Relaxed surfaces of PbNb8O21 (P2/c)

Miller indices refer to the conventional cell with roughly a = 27.4 Å, b = 4.9 Å, c = 5.6 Å, beta = 92.0°. A slab's termination, or an adsorbate's site, needn't be the most stable one. Unless it was free, the lattice is the bulk crystal's, which may come from another functional.

A (100) slab (16 Nb, 42 O and 2 Pb atoms), relaxed in r2SCAN with the first 40 atoms held:
60
Lattice="4.9037 0 0 0 5.5916 0 0 0 40.8338" pbc="T T F"
Nb 1.263 0.654 11.666
Nb 3.641 3.449 11.666
O 2.766 1.573 12.488
O 2.138 4.369 12.488
O 0.327 0.451 13.566
O 4.577 3.247 13.566
Nb 3.726 1.388 14.393
Nb 1.177 4.184 14.393
O 2.224 2.742 14.873
O 2.68 5.537 14.873
O 4.458 1.825 16.045
O 0.446 4.621 16.045
Pb 1.248 0.972 17.325
Pb 3.656 3.768 17.325
O 4.458 0.119 18.606
O 0.446 2.914 18.606
O 2.68 1.998 19.778
O 2.224 4.794 19.778
Nb 3.726 0.555 20.258
Nb 1.177 3.351 20.258
O 0.327 1.492 21.084
O 4.577 4.288 21.084
O 2.766 0.37 22.163
O 2.138 3.166 22.163
Nb 1.263 1.29 22.985
Nb 3.641 4.086 22.985
O 4.655 2.651 23.366
O 0.249 5.447 23.366
O 1.934 1.733 24.722
O 2.97 4.529 24.722
O 4.639 0.834 26.081
O 0.265 3.63 26.081
Nb 1.262 2.182 26.458
Nb 3.642 4.977 26.458
O 2.112 0.282 27.261
O 2.791 3.078 27.261
O 0.34 1.997 28.364
O 4.563 4.793 28.364
Nb 1.191 0.097 29.167
Nb 3.713 2.893 29.167
O 2.32 1.781 7.348
O 2.584 4.576 7.348
Nb 1.355 0.143 8.12
O 4.83 1.584 8.125
Nb 3.549 2.939 8.12
O 0.074 4.38 8.125
O 1.922 0.237 9.927
O 2.982 3.033 9.927
O 0.246 2.087 11.279
O 4.658 4.883 11.279
O 2.716 1.444 29.549
O 2.188 4.24 29.549
O 0.539 0.521 30.907
O 4.364 3.317 30.907
Nb 1.098 0.613 32.716
O 2.379 1.97 32.712
Nb 3.806 3.409 32.716
O 2.525 4.766 32.712
O 4.772 1.775 33.486
O 0.131 4.571 33.486

A (10-1) slab (32 Nb, 84 O and 4 Pb atoms), relaxed in r2SCAN:
120
Lattice="4.9037 0 0 0 27.5673 0 0 0 27.3192" pbc="T T F"
O 4.797 8.462 7.293
O 2.565 2.166 7.77
O 4.065 12.276 7.93
O 2.373 9.454 8.018
O 0.222 23.409 8.289
O 1.432 6.329 8.502
O 0.094 3.239 8.638
Nb 0.947 8.249 8.615
Nb 3.53 10.754 8.759
O 2.758 16.834 8.874
O 3.993 0.079 9.091
Pb 0.758 13.611 9.098
Nb 3.514 2 9.167
O 2.64 24.528 9.167
Nb 1.148 4.626 9.313
O 0.223 10.08 9.495
O 1.643 21.341 9.634
O 0.239 18.256 9.657
Nb 1.164 23.263 9.693
Nb 3.692 25.915 9.852
O 2.759 3.903 9.952
O 4.497 7.685 10.053
O 2.519 11.487 10.102
O 4.498 15.147 10.326
Nb 3.738 16.908 10.275
Nb 1.299 19.606 10.381
O 2.071 1.453 10.527
O 0.391 25.156 10.472
O 0.236 5.026 10.787
O 2.099 8.902 10.874
O 0.306 12.375 11.034
O 2.869 18.785 11.018
O 4.611 22.704 11.049
O 2.775 26.288 11.326
O 4.522 2.501 11.431
Nb 1.093 10.664 11.396
Nb 3.545 7.863 11.589
O 2.867 6.091 11.748
O 2.344 16.226 11.67
O 0.368 19.98 11.844
Nb 3.599 4.299 11.974
O 2.158 23.748 11.951
Nb 1.142 1.546 12.089
O 4.488 9.725 12.159
Pb 3.693 13.682 12.201
O 0.503 27.326 12.256
O 4.725 17.435 12.453
Nb 1.228 25.537 12.5
Nb 3.678 22.778 12.606
O 2.051 3.381 12.664
O 0.191 7.265 12.806
O 3.022 20.991 12.773
O 2.121 10.957 12.889
Nb 3.734 19.195 13.015
Nb 1.269 16.387 13.168
O 4.581 24.618 13.184
O 2.718 0.939 13.31
O 0.526 14.684 13.293
O 4.563 4.428 13.481
O 2.673 8.362 13.577
O 2.231 18.244 13.742
O 0.341 22.177 13.838
O 4.378 11.922 14.026
O 2.185 25.667 14.009
O 0.323 1.988 14.135
Nb 3.635 10.219 14.152
Nb 1.17 7.411 14.304
O 2.783 15.649 14.431
O 1.882 5.615 14.546
O 4.713 19.341 14.513
Nb 1.226 3.828 14.713
O 2.853 23.225 14.655
Nb 3.675 1.069 14.819
O 0.179 9.171 14.866
Pb 1.21 12.924 15.118
O 4.4 26.848 15.063
O 0.415 16.881 15.16
Nb 3.762 25.06 15.23
Nb 1.304 22.307 15.345
O 2.746 2.858 15.368
O 4.536 6.626 15.475
O 2.56 10.38 15.649
O 2.037 20.515 15.572
Nb 1.358 18.743 15.73
Nb 3.811 15.942 15.923
O 0.381 24.105 15.888
O 2.129 0.318 15.993
O 0.292 3.902 16.27
O 2.035 7.821 16.301
O 4.597 14.231 16.285
O 2.805 17.704 16.445
O 4.668 21.58 16.533
O 4.513 1.45 16.847
O 2.833 25.153 16.792
Nb 3.604 7 16.938
Nb 1.166 9.698 17.044
O 0.406 11.459 16.993
O 2.384 15.119 17.217
O 0.407 18.921 17.266
O 2.145 22.703 17.368
Nb 1.211 0.691 17.467
Nb 3.74 3.343 17.627
O 3.261 5.265 17.686
O 4.665 8.35 17.663
O 4.681 16.526 17.825
Nb 3.755 21.98 18.006
O 2.263 2.078 18.152
Pb 4.146 12.995 18.222
Nb 1.39 24.606 18.152
O 0.911 26.527 18.229
O 2.146 9.772 18.445
Nb 1.374 15.852 18.56
Nb 3.957 18.357 18.705
O 4.81 23.367 18.681
O 3.471 20.277 18.817
O 4.681 3.197 19.03
O 2.531 17.152 19.301
O 0.838 14.33 19.39
O 2.339 24.44 19.549
O 0.107 18.144 20.026
